Relaxed surfaces of V2O5 (I4/mmm)

Miller indices refer to the conventional cell with roughly a = 19.2 Å, c = 3.6 Å. A slab's termination, or an adsorbate's site, needn't be the most stable one. Unless it was free, the lattice is the bulk crystal's, which may come from another functional.

A (110) slab (40 O and 16 V atoms), relaxed in r2SCAN+rVV10 with the first 26 atoms held:
56
Lattice="3.5438 0 0 1.7719 13.5101 0 0 0 26.329" pbc="T T F"
O 3.544 1.921 11.244
O 1.772 11.589 11.244
O 1.772 0 11.293
O 1.772 3.773 11.286
O 3.544 5.884 11.264
O 1.772 7.626 11.264
O 3.544 9.737 11.286
V 1.772 1.766 11.398
V 1.772 5.407 11.399
V 3.544 8.103 11.399
V 3.544 11.744 11.398
O 1.772 1.872 13.164
O 1.772 5.584 13.164
O 3.544 7.926 13.164
O 3.544 11.638 13.164
V 1.772 1.766 14.931
V 1.772 5.407 14.93
V 3.544 8.103 14.93
V 3.544 11.744 14.931
O 1.772 0 15.036
O 1.772 3.773 15.043
O 3.544 9.737 15.043
O 3.544 1.921 15.085
O 3.544 5.884 15.065
O 1.772 7.626 15.065
O 1.772 11.589 15.085
O 3.544 1.92 7.257
O 3.544 5.945 7.302
O 1.772 7.565 7.302
O 1.772 11.59 7.257
O 1.772 0 7.438
O 1.772 3.83 7.351
O 3.544 9.681 7.351
V 1.772 1.781 7.738
V 1.772 5.452 7.75
V 3.544 8.058 7.75
V 3.544 11.729 7.738
O 1.772 1.873 9.359
O 1.772 5.542 9.381
O 3.544 7.968 9.381
O 3.544 11.637 9.359
O 1.772 5.542 16.948
O 3.544 7.968 16.948
O 1.772 1.873 16.97
O 3.544 11.637 16.97
V 1.772 1.781 18.591
V 1.772 5.452 18.579
V 3.544 8.058 18.579
V 3.544 11.729 18.591
O 1.772 0 18.891
O 1.772 3.83 18.978
O 3.544 5.945 19.027
O 1.772 7.565 19.027
O 3.544 9.681 18.978
O 3.544 1.92 19.072
O 1.772 11.59 19.072
